Relaxed surfaces of Fr2SrCdAt6 (P21/c)

Miller indices refer to the conventional cell with roughly a = 9.4 Å, b = 18.1 Å, c = 10.7 Å, beta = 90.1°. A slab's termination, or an adsorbate's site, needn't be the most stable one. Unless it was free, the lattice is the bulk crystal's, which may come from another functional.

A (100) slab (48 At, 8 Cd, 16 Fr and 8 Sr atoms), relaxed in r2SCAN+rVV10 with the first 40 atoms held:
80
Lattice="10.7818 0 0 0 18.0793 0 0 0 34.0214" pbc="T T F"
Sr 7.071 1.154 13.38
At 8.643 4.034 13.364
At 3.252 5.005 13.364
Sr 1.68 7.886 13.38
Fr 4.549 12.088 13.425
Fr 9.94 15.031 13.425
At 1.834 0.077 13.497
At 7.225 8.963 13.497
At 0.321 10.997 13.597
At 5.712 16.122 13.597
Fr 0.822 3.139 15.85
Fr 6.213 5.9 15.85
Cd 9.03 10.018 15.836
At 7.74 12.692 15.79
At 2.349 14.427 15.79
Cd 3.639 17.101 15.836
At 8.993 0.017 15.896
At 3.602 9.022 15.896
At 4.985 1.849 15.991
At 10.375 7.19 15.991
At 0.4 10.889 18.031
At 5.791 16.23 18.031
At 7.174 9.057 18.125
At 1.783 18.062 18.125
Cd 7.136 0.978 18.185
At 8.426 3.653 18.231
At 3.035 5.387 18.231
Cd 1.745 8.061 18.185
Fr 4.563 12.179 18.172
Fr 9.954 14.94 18.172
At 5.064 1.957 20.425
At 10.455 7.083 20.425
At 3.55 9.117 20.524
At 8.941 18.002 20.524
Fr 0.835 3.048 20.596
Fr 6.226 5.991 20.596
Sr 9.095 10.193 20.641
Sr 3.704 16.926 20.641
At 7.523 13.074 20.658
At 2.132 14.045 20.658
At 8.231 3.197 7.949
At 2.84 5.843 7.949
At 0.63 10.597 8.31
At 6.021 16.522 8.31
At 7.192 9.099 8.428
Fr 4.579 11.973 8.379
Fr 9.97 15.146 8.379
At 1.801 18.02 8.428
Cd 7.109 0.966 9.213
Cd 1.718 8.074 9.213
Fr 0.828 3.18 10.476
Fr 6.219 5.86 10.476
At 7.545 13.147 10.83
At 2.154 13.972 10.83
At 4.923 2.027 10.941
At 10.314 7.013 10.941
Sr 9.044 10.207 10.885
Sr 3.653 16.912 10.885
At 3.786 9.06 11.082
At 9.176 18.059 11.082
At 1.599 0.02 22.94
At 6.99 9.019 22.94
Sr 7.122 1.167 23.137
Sr 1.731 7.872 23.137
At 0.462 11.067 23.08
At 5.853 16.052 23.08
At 8.622 4.107 23.192
At 3.231 4.932 23.192
Fr 4.556 12.22 23.546
Fr 9.947 14.899 23.546
Cd 9.057 10.006 24.808
Cd 3.667 17.113 24.808
At 8.974 0.06 25.593
Fr 0.806 2.933 25.643
Fr 6.197 6.107 25.643
At 3.583 8.98 25.593
At 4.754 1.557 25.711
At 10.145 7.483 25.711
At 7.935 12.237 26.072
At 2.544 14.882 26.072

A (010) slab (24 At, 4 Cd, 8 Fr and 4 Sr atoms), relaxed in r2SCAN+rVV10:
40
Lattice="9.6807 0 0 -0.0069 10.7818 0 0 0 33.8082" pbc="T T F"
At 1.19 3.418 8.319
At 6.034 3.01 8.748
Fr 3.699 6.146 9.384
Fr 8.39 6.12 9.502
At 8.28 10.42 10.394
At 3.782 10.325 10.532
Sr 1.208 1.713 11.097
Cd 6.029 1.796 11.386
At 1.3 7.174 12.333
At 3.699 3.572 12.421
At 5.958 7.156 12.447
At 8.385 3.51 12.528
Cd 3.631 9.085 13.332
Sr 8.476 9.121 13.514
At 5.869 0.418 14.192
At 1.418 0.352 14.286
Fr 1.256 4.555 15.479
Fr 5.996 4.569 15.554
At 3.613 7.766 15.996
At 8.479 7.538 16.401
At 8.483 2.148 17.407
At 3.617 2.375 17.812
Fr 1.253 9.946 18.329
Fr 5.993 9.96 18.255
At 1.414 5.743 19.523
At 5.865 5.809 19.616
Sr 8.479 3.73 20.294
Cd 3.634 3.694 20.476
At 8.381 8.901 21.281
At 5.962 1.765 21.361
At 3.695 8.963 21.387
At 1.303 1.784 21.475
Cd 6.026 7.187 22.423
Sr 1.205 7.104 22.711
At 3.786 4.934 23.276
At 8.284 5.029 23.415
Fr 8.394 0.729 24.306
Fr 3.702 0.755 24.424
At 6.031 8.401 25.06
At 1.187 8.809 25.489

A (011) slab (48 At, 8 Cd, 16 Fr and 8 Sr atoms), relaxed in r2SCAN+rVV10:
80
Lattice="9.6807 0 0 -0.0069 21.0502 0 0 0 35.681" pbc="T T F"
At 8.489 20.285 8.368
At 3.66 19.853 8.787
Fr 1.319 1.907 9.587
Fr 5.991 1.875 9.607
At 5.898 5.923 9.92
At 5.951 16.335 9.95
At 1.425 6.021 9.964
At 1.334 16.318 10.112
Sr 8.459 18.382 10.984
Fr 3.676 13.332 11.08
Fr 8.433 13.46 11.106
Cd 3.655 18.206 11.159
At 3.807 9.24 11.878
At 8.299 9.397 11.874
Cd 3.68 5.981 11.988
Sr 8.482 5.992 12.095
At 8.486 2.721 12.498
At 3.661 3.049 12.547
At 1.352 20.086 12.474
At 5.915 20.02 12.601
At 3.818 16.508 13.753
At 8.252 16.465 13.888
At 6.053 12.477 14.032
At 1.21 12.882 14.026
Sr 1.216 9.577 14.072
Cd 5.981 9.493 14.188
At 1.393 6.239 14.349
At 5.881 6.429 14.329
Sr 1.2 18.161 15.218
Cd 6.051 18.395 15.209
Fr 1.246 2.201 15.553
Fr 6.033 2.268 15.556
At 8.337 9.537 16.278
At 3.72 9.628 16.302
At 3.721 20.125 16.286
At 8.371 20.179 16.264
Fr 3.677 13.664 17.023
Fr 8.427 13.598 17.072
At 8.485 4.554 17.625
At 6.053 16.726 17.666
At 3.62 4.325 18.015
At 1.189 16.496 18.056
Fr 1.247 7.452 18.609
Fr 5.996 7.387 18.658
At 1.303 0.871 19.417
At 5.953 0.926 19.395
At 5.954 11.422 19.379
At 1.337 11.514 19.403
Fr 3.641 18.783 20.125
Fr 8.427 18.849 20.128
Cd 3.623 2.655 20.472
Sr 8.474 2.889 20.463
At 8.281 14.811 21.332
At 3.793 14.621 21.352
Cd 3.693 11.557 21.493
At 3.621 8.574 21.649
Sr 8.457 11.473 21.609
At 8.464 8.168 21.655
At 1.422 4.586 21.793
At 5.856 4.542 21.928
At 3.759 1.03 23.08
At 6.013 18.002 23.134
At 8.322 0.964 23.207
At 1.188 18.329 23.183
Sr 1.192 15.059 23.586
Cd 5.993 15.069 23.693
At 1.374 11.653 23.807
At 5.867 11.81 23.803
Cd 6.019 2.844 24.522
Fr 1.241 7.59 24.575
Fr 5.998 7.718 24.601
Sr 1.215 2.668 24.697
At 8.34 4.733 25.569
At 3.723 4.715 25.731
At 8.249 15.029 25.717
At 3.776 15.127 25.761
Fr 8.355 19.143 26.094
Fr 3.683 19.176 26.074
At 6.014 1.197 26.894
At 1.185 0.766 27.313

A (120) slab (48 At, 8 Cd, 16 Fr and 8 Sr atoms), relaxed in r2SCAN+rVV10 with the first 34 atoms held:
80
Lattice="10.7818 0 0 0.0124 26.49 0 0 0 31.2252" pbc="T T F"
At 5.07 2.378 12.766
At 7.231 12.223 13.158
At 1.847 25.573 13.271
At 10.382 9.191 13.565
Fr 0.842 2.998 13.681
At 3.041 6.323 13.776
Sr 7.084 26.393 13.978
Fr 9.966 19.961 14.11
Cd 3.652 23.143 14.096
At 7.536 16.871 14.443
At 0.327 13.538 14.713
At 3.608 10.51 14.839
At 9.005 23.779 14.865
At 5.803 20.945 14.957
At 2.145 17.533 15.153
Fr 4.555 14.408 15.394
Cd 9.036 11.233 15.526
Cd 1.752 8.181 15.699
Fr 6.233 5.006 15.832
At 8.643 1.881 16.072
At 4.997 24.96 16.268
At 7.18 8.905 16.386
At 1.795 22.126 16.361
At 10.461 5.876 16.512
At 3.252 2.544 16.782
Cd 7.149 22.762 17.129
Fr 0.835 25.943 17.115
Sr 3.717 19.511 17.247
At 7.747 13.092 17.449
Fr 9.946 16.417 17.545
At 0.406 10.224 17.66
At 8.954 20.332 17.954
At 3.557 7.192 18.067
At 5.718 17.036 18.459
At 2.049 24.869 8.334
At 6.015 1.691 8.445
Fr 4.435 21.991 8.718
At 6.957 15.85 9.779
At 1.67 3.007 9.865
At 3.44 9.732 10.044
At 10.312 12.587 9.992
Sr 3.527 0.412 10.444
Fr 0.974 6.837 10.371
Cd 8.548 17.984 10.588
Cd 7.256 2.739 10.769
Fr 10.127 23.578 10.843
At 7.489 20.585 10.87
At 0.414 17.299 11.194
At 9.207 0.7 11.54
At 3.481 14.386 11.663
At 5.637 24.288 11.737
At 8.37 5.148 11.819
At 2.404 21.34 12.05
Sr 1.803 11.605 12.17
Sr 9.164 14.654 12.244
Fr 4.518 17.998 12.154
Fr 6.215 8.556 12.457
Fr 4.573 10.858 18.769
Sr 1.624 4.76 18.981
Fr 6.27 1.417 19.072
Sr 8.985 7.809 19.055
At 8.396 24.565 19.175
At 2.418 14.267 19.406
At 5.163 21.617 19.488
At 7.307 5.029 19.562
At 1.581 18.714 19.685
At 10.374 2.116 20.031
Fr 0.673 22.327 20.382
At 3.311 25.319 20.355
Cd 3.532 16.676 20.456
Cd 2.24 1.431 20.637
Sr 7.261 19.003 20.781
Fr 9.814 12.578 20.854
At 0.476 6.827 21.233
At 7.348 9.682 21.181
At 3.831 3.565 21.447
At 9.118 16.408 21.36
Fr 6.365 23.913 22.508
At 4.773 17.724 22.78
At 8.751 21.036 22.891
